Relaxed structures: amorphous Si57Al30K13 oxide

A learned potential made each cell by melting and quenching, and DFT then relaxed it at 0 K.

A cell of the glass, with its volume free (Al11K5O61Si21), relaxed in r2SCAN+rVV10:
98
Lattice="11.3559 0 0 0 11.3559 0 0 0 11.3559" pbc="T T T"
O 3.036 10.19 0.042
Si 8.051 7.475 0.064
Si 7.468 2.154 0.33
O 2.719 4.091 0.446
O 11.144 3.398 0.462
O 7.72 0.6 0.717
O 9.002 4.878 0.707
K 1.501 7.853 0.807
Si 0.569 0.514 0.983
O 10.338 0.751 0.98
Al 1.317 3.399 1.158
O 5.477 9.81 1.194
O 8.48 7.182 1.62
Al 3.82 10.066 1.642
O 0.806 10.452 1.713
O 1.318 1.73 1.849
O 7.435 2.97 1.767
Al 8.953 0.318 1.911
K 5.191 4.989 1.934
Si 9.146 5.734 2.065
O 10.768 5.895 2.268
O 3.297 8.67 2.546
O 3.533 0.061 2.688
O 5.449 1.824 2.835
O 1.143 3.944 2.885
Si 6.948 2.299 3.172
O 9.716 10.618 3.186
Al 0.154 10.348 3.308
O 8.072 1.069 3.389
Si 0.439 5.348 3.393
O 8.48 5.273 3.44
Si 4.177 1.175 3.611
Al 1.417 2.207 3.631
O 1.468 6.546 3.608
O 4.971 6.851 3.613
Si 4.05 8.09 3.879
O 3.088 2.298 4.029
K 7.279 7.769 4.109
O 0.764 0.476 4.183
O 0.533 8.954 4.156
O 6.918 3.246 4.438
O 4.913 9.357 4.604
Al 8.815 11.304 4.596
O 11.109 5.031 4.782
Si 1.358 7.723 4.779
O 4.804 0.597 5.018
Al 8.006 4.51 4.993
O 2.917 7.953 5.072
O 0.34 2.559 5.227
O 7.726 10.222 5.319
O 9.968 0.53 5.737
Si 0.136 0.945 5.65
Si 4.53 10.497 5.665
O 9.286 3.644 5.848
Si 10.849 3.913 5.908
O 7.085 5.547 6.005
O 0.576 7.304 6.109
O 3.065 10.482 6.319
K 4.998 3.825 6.651
Si 7.222 9.799 6.784
O 0.995 0.535 6.938
O 7.132 8.238 6.918
O 5.58 10.389 6.953
O 0.256 4.18 7.264
Al 7.102 6.552 7.4
Al 0.164 8.125 7.549
Si 2.013 10.72 7.517
O 1.208 9.421 7.918
O 7.696 10.802 7.968
O 9.91 8.639 8.127
O 8.556 6.301 8.306
O 5.417 1.573 8.523
O 5.758 6.291 8.524
Al 6.084 11.333 8.481
O 11.252 6.736 8.704
Al 0.319 4.999 8.785
O 2.778 11.243 8.841
Si 9.653 7.236 8.932
O 4.116 3.578 9.525
O 1.91 5.042 9.483
O 10.295 4.506 9.691
K 9.602 10.946 9.696
Si 4.857 2.183 9.918
Si 5.496 6.718 10.043
O 5.857 10.751 10.057
Si 3.192 4.653 10.343
O 5.175 8.286 10.299
Si 2.731 0.086 10.454
O 9.422 7.416 10.54
O 3.752 1.314 10.728
O 4.222 5.891 10.679
O 1.189 0.577 10.837
O 8.721 2.681 10.796
O 6.083 2.486 10.936
O 6.837 6.459 10.997
Si 9.817 3.873 11.058
Si 5.968 9.515 11.065
O 7.542 9.003 11.22

A cell of the glass, with its volume free (Al11K5O61Si21), relaxed in r2SCAN+rVV10:
98
Lattice="11.0505 0 0 0 11.0505 0 0 0 11.0505" pbc="T T T"
Si 8.041 0.836 0.017
Si 7.415 8.277 0.012
O 6.536 0.354 0.144
O 0.897 4.062 0.353
O 9.405 4.849 0.368
O 8.826 8.545 0.74
O 3.846 10.966 0.784
O 0.216 0.759 0.86
O 0.056 7.006 0.938
O 1.649 9.522 0.892
Si 8.601 3.572 1.036
O 6.188 8.738 0.972
Al 0.005 5.316 1.121
O 3.376 4.218 1.277
O 8.783 0.449 1.437
Al 5.415 0.668 1.403
O 5.111 2.339 1.477
Si 2.969 9.822 1.709
O 7.345 4.271 1.763
O 5.545 6.36 1.899
O 3.786 8.463 1.887
Si 10.13 1.196 1.951
O 9.685 2.792 1.976
Si 5.319 7.94 2.071
Si 4.208 3.312 2.388
O 0.186 5.082 2.812
Si 6.448 5.259 2.769
O 2.471 10.585 3.018
O 5.61 11.032 2.977
O 5.273 4.229 3.249
K 9.386 7.491 3.32
O 10.567 0.842 3.446
O 3.412 2.482 3.517
O 5.677 8.438 3.586
O 7.292 5.946 3.887
Si 5.459 9.957 4.146
Si 0.173 4.648 4.309
K 6.997 2.323 4.614
Si 2.469 10.507 4.632
O 0.922 3.201 4.666
Al 0.249 1.557 4.816
O 9.653 4.673 4.764
O 4.019 10.092 4.924
Al 2.771 2.764 5.124
O 1.93 0.94 5.158
O 1.426 9.426 5.242
O 3.266 4.462 5.307
O 0.914 5.72 5.28
O 6.604 10.129 5.28
K 5.77 6.621 5.899
Si 2.373 5.569 5.99
O 2.983 7.051 5.964
O 10.299 1.695 6.213
Si 9.199 5.132 6.26
O 7.732 4.427 6.538
Al 1.985 8.367 6.516
O 5.303 0.795 6.69
O 9.325 6.687 6.657
Si 6.158 10.5 6.81
O 3.164 2.52 7.03
O 10.267 4.326 7.199
O 5.426 9.174 7.438
Si 10.227 2.717 7.483
O 2.827 9.525 7.509
O 2.138 5.089 7.612
O 7.491 10.785 7.644
Al 4.694 1.942 7.831
O 0.949 7.548 7.814
K 0.583 10.905 7.801
Al 10.168 7.595 7.92
Si 7.518 3.622 7.993
O 9.535 9.233 7.983
O 8.71 2.493 8.071
O 6.003 3.099 8.05
Al 2.102 3.33 8.233
O 0.546 2.516 8.321
Si 4.076 8.88 8.306
O 3.816 7.309 8.522
Al 2.275 6.51 8.758
Si 8.361 10.03 8.77
O 7.785 4.732 9.107
O 4.322 1.15 9.339
O 9.82 6.978 9.552
O 7.402 9.027 9.615
O 8.816 0.178 9.798
O 2.918 3.455 9.758
O 4.12 9.598 9.758
O 1.957 0.189 10.041
Si 3.579 0.018 10.133
Al 8.606 5.819 10.122
O 10.918 9.578 10.26
K 5.42 4.759 10.439
O 2.417 5.896 10.363
O 7.273 6.698 10.777
O 8.116 2.485 10.985
Si 2.4 4.38 10.995
Al 10.309 8.089 10.967
Si 0.826 10.586 11.037

A cell of the glass, with its volume free (Al11K5O61Si21), relaxed in r2SCAN+rVV10:
98
Lattice="11.5466 0 0 0 11.5466 0 0 0 11.5466" pbc="T T T"
O 7.36 6.945 0.046
Si 4.996 10.424 0.087
Si 7.163 8.545 0.29
Si 7.196 5.449 0.548
Al 0.797 2.517 0.619
O 6.783 2.369 0.811
O 6.044 11.411 0.822
O 5.757 5.258 1.245
O 3.866 9.945 1.165
Al 9.624 3.513 1.477
O 11.412 3.863 1.474
O 4.173 7.325 1.564
O 0.943 1.178 1.688
O 8.351 4.95 1.653
Si 6.212 1.17 1.769
O 6.995 8.803 1.889
Si 3.702 8.748 2.212
Si 4.811 6.024 2.296
O 4.843 1.617 2.442
O 9.491 2.093 2.404
O 2.169 8.597 2.684
O 3.747 4.973 2.807
O 0.544 6.508 2.91
O 7.267 0.841 2.962
Al 0.099 4.85 2.975
O 8.892 7.356 2.986
Si 8.051 8.701 3.109
O 9.109 9.905 3.062
Si 1.096 0.575 3.153
Al 8.599 5.738 3.309
O 0.055 10.894 3.431
O 9.988 4.586 3.548
O 5.775 6.578 3.506
Si 8.581 1.544 3.584
O 4.6 8.967 3.576
O 2.616 0.294 3.681
Si 1.477 7.538 3.7
Al 4.016 1.399 3.924
Si 10.134 10.631 4.064
O 0.565 1.74 4.238
O 3.108 2.889 4.344
O 1.205 4.31 4.251
Al 2.998 4.817 4.339
Si 5.604 7.951 4.387
O 9.41 0.467 4.482
O 2.652 6.689 4.522
O 7.088 8.645 4.469
O 8.248 2.76 4.597
Si 1.547 2.811 4.893
O 8.088 5.307 4.912
O 0.821 8.44 4.861
Si 9.125 4.056 5.078
O 4.99 1.007 5.34
O 10.233 9.788 5.447
K 3.448 10.272 5.705
O 4.945 7.634 5.825
Si 11.247 8.626 6.026
O 3.406 4.979 6.11
O 10.169 3.825 6.2
Al 3.44 6.763 6.183
K 10.787 1.332 6.536
O 1.667 2.775 6.473
O 10.547 7.356 6.581
Si 5.394 1.441 6.866
K 8.131 8.125 7.09
O 7.024 1.48 7.221
Al 3.104 3.565 7.24
O 0.534 9.494 7.227
O 4.663 2.815 7.265
O 2.525 7.4 7.463
K 0.104 5.302 7.699
O 4.844 0.257 7.846
Al 2.003 8.783 8.299
O 3.097 10.084 8.318
Si 7.792 1.158 8.632
O 9.419 1.596 8.701
Si 11.367 9.909 8.743
O 11.502 0.001 8.8
O 2.386 3.875 8.782
O 9.83 9.519 8.848
Si 3.687 11.45 8.934
O 2.653 1.113 9.092
O 7.664 11.169 9.066
O 0.864 9.027 9.601
Si 10.584 1.01 9.756
O 7.115 2.124 9.763
Al 1.92 2.52 9.774
Al 8.864 10.379 10.062
O 0.141 2.091 10.36
O 4.331 11.164 10.396
K 4.476 3.933 10.724
O 9.84 0.088 10.817
O 7.17 4.45 10.837
Si 7.64 2.881 11.07
O 5.789 9.08 11.151
O 8.428 9.251 11.245
O 2.254 2.984 11.416
O 9.201 2.999 11.404

A cell of the glass, with its volume free (Al11K5O61Si21), relaxed in r2SCAN+rVV10:
98
Lattice="11.4992 0 0 0 11.4992 0 0 0 11.4992" pbc="T T T"
Si 10.673 0.037 0.007
K 6.571 5.374 0.123
Si 9.113 8.794 0.072
O 9.495 1.103 0.323
Al 6.588 10.158 0.682
O 4.568 3.404 1.005
O 10.171 7.938 0.967
O 7.865 9.042 1.031
Si 4.243 7.97 1.291
O 5.226 9.262 1.319
O 7.159 0.154 1.398
O 11.383 11.143 1.464
Si 8.442 1.086 1.587
K 3.314 11.417 1.606
O 2.806 8.55 1.743
O 8.112 2.632 1.921
O 4.741 6.911 2.493
Si 4.858 3.514 2.614
Si 10.375 8.14 2.576
O 6.355 4.138 2.831
O 9.317 0.598 2.878
O 0.404 8.191 2.868
Si 10.544 11.063 2.876
O 9.834 9.61 3.067
O 4.609 2.085 3.275
Si 7.722 3.374 3.318
O 9.519 6.976 3.281
Al 2.027 8.104 3.283
O 3.908 4.543 3.37
K 6.945 8.386 3.537
O 8.84 4.486 3.669
O 2.402 6.511 3.716
Si 3.928 6.107 3.798
O 0.1 0.06 4.002
O 3.383 11.464 4.172
Si 9.381 5.815 4.413
O 7.472 2.373 4.54
O 2.553 9.049 4.636
Al 4.046 1.462 4.771
O 10.781 5.565 5.154
O 4.593 6.384 5.242
Si 2.802 10.46 5.255
O 8.202 6.39 5.362
Si 11.42 0.111 5.61
O 7.976 9.011 5.946
O 5.273 1.335 6.045
O 2.856 1.748 6.061
Al 6.948 1.816 6.072
O 10.236 10.694 6.058
O 1.357 10.932 6.097
O 11.286 1.611 6.238
O 1.46 4.285 6.213
Si 0.112 5.143 6.499
Si 7.891 7.481 6.531
O 3.649 10.59 6.682
Al 8.75 10.326 6.807
O 7.889 0.417 6.989
Al 2.129 2.974 7.048
Al 4.944 6.403 6.986
O 6.409 7.294 7.053
O 10.599 4.026 7.237
O 0.491 6.404 7.374
Al 4.033 1.041 7.458
O 7.425 2.757 7.471
Si 10.914 2.492 7.58
O 5.19 4.799 7.625
O 8.954 7.218 7.728
Al 2.153 10.497 7.716
O 3.539 2.878 8.134
K 5.616 9.378 8.244
Si 8.147 1.558 8.253
O 1.629 9.062 8.293
O 9.756 1.77 8.44
O 0.883 2.478 8.384
O 4.127 7.192 8.428
O 8.961 9.742 8.409
O 2.526 0.443 8.58
O 5.209 0.508 8.63
Al 0.877 7.549 8.6
Si 4.452 4.067 8.812
Si 9.391 8.263 8.898
O 10.893 8.03 9.35
O 7.498 1.162 9.673
Al 1.642 1.453 9.733
O 3.609 5.066 9.786
Si 3.457 6.697 9.832
O 1.895 6.992 9.932
Si 6.043 0.463 9.992
O 5.277 3.283 9.988
O 8.549 7.971 10.29
O 0.361 0.55 10.543
O 6.303 10.456 10.492
O 2.816 2.183 10.828
Si 4.368 2.527 11.145
O 9.934 10.139 11.081
O 5.18 1.118 11.245
O 4.213 7.253 11.266
K 0.961 8.84 11.425

A cell of the glass, with its volume free (Al11K5O61Si21), relaxed in r2SCAN+rVV10:
98
Lattice="11.4491 0 0 0 11.4491 0 0 0 11.4491" pbc="T T T"
Al 7.507 9.455 0.32
O 7.217 1.892 0.434
Si 7.291 3.506 0.501
Al 0.483 2.503 0.913
O 1.649 11.215 0.861
O 5.894 4.121 1.009
O 6.806 10.817 1.031
O 9.757 6.117 1.116
O 10.008 10.572 1.074
O 11.298 4.065 1.163
Al 10.117 7.76 1.419
O 8.561 3.873 1.465
O 8.338 8.259 1.48
Si 7.139 0.791 1.625
O 2.086 2.251 1.58
O 10.879 1.494 1.774
Si 9.947 4.685 1.774
Si 2.236 0.692 2.03
O 6.346 6.516 2.01
Si 9.984 0.272 2.206
O 3.733 0.221 2.379
Al 5.518 5.05 2.446
O 8.494 0.772 2.497
Si 7.403 7.504 2.639
O 6.047 1.251 2.719
O 3.894 5.722 2.691
O 10.884 8.119 2.898
O 2.03 7.583 3.02
O 6.754 8.827 3.302
O 10.116 4.835 3.439
O 1.506 0.602 3.509
Si 4.818 0.589 3.499
O 10.496 11.076 3.606
O 8.235 6.607 3.714
Si 3.356 6.886 3.657
Si 0.718 8.139 3.813
O 5.822 4.097 3.861
K 2.02 3.562 3.963
O 4.373 8.087 4.062
O 5.171 10.687 4.34
Si 0.484 11.105 4.308
Si 5.591 9.11 4.378
O 1.059 9.608 4.446
O 4.343 1.848 4.464
Si 9.173 5.572 4.539
Si 5.511 2.942 4.911
O 2.881 6.17 5.073
O 0.518 7.2 5.125
O 6.743 2.037 5.415
O 8.484 4.293 5.488
O 0.302 0.243 5.822
O 6.237 8.804 5.82
O 9.555 6.384 5.896
Al 8.158 2.654 6.146
Si 1.649 6.573 6.089
O 9.39 1.446 6.151
O 0.131 2.901 6.196
O 4.943 3.706 6.28
Si 10.931 1.444 6.539
O 1.132 5.198 6.728
Al 8.559 5.426 6.96
O 6.877 5.969 7.104
Al 6.214 7.644 7.072
O 2.511 2.947 7.233
O 4.604 6.883 7.182
K 6.786 11.19 7.152
Si 1.122 3.693 7.252
Al 5.22 5.187 7.33
O 1.993 7.602 7.274
O 3.596 9.908 7.581
K 0.68 9.859 7.707
Al 4.147 2.805 7.761
O 7.793 3.03 7.843
Al 3.512 8.152 7.887
O 4.445 1.092 8.034
O 11.173 1.207 8.152
O 9.147 5.052 8.543
O 6.504 8.513 8.524
O 0.46 3.648 8.742
O 4.648 4.244 8.669
Si 3.881 11.131 8.66
Si 8.513 3.673 9.147
Si 11.178 2.332 9.339
O 4.081 8.059 9.549
O 2.511 11.39 9.48
O 5.114 10.516 9.584
Si 5.465 8.911 9.74
O 9.672 2.701 9.768
O 11.297 10.629 10.139
K 8.453 6.881 10.277
O 7.565 4.055 10.413
O 8.706 9.728 10.5
Al 1.265 0.055 10.654
O 0.566 1.803 10.651
K 4.283 5.74 10.941
O 6.215 8.506 11.096
Si 10.225 9.864 11.059
O 10.746 8.371 11.384
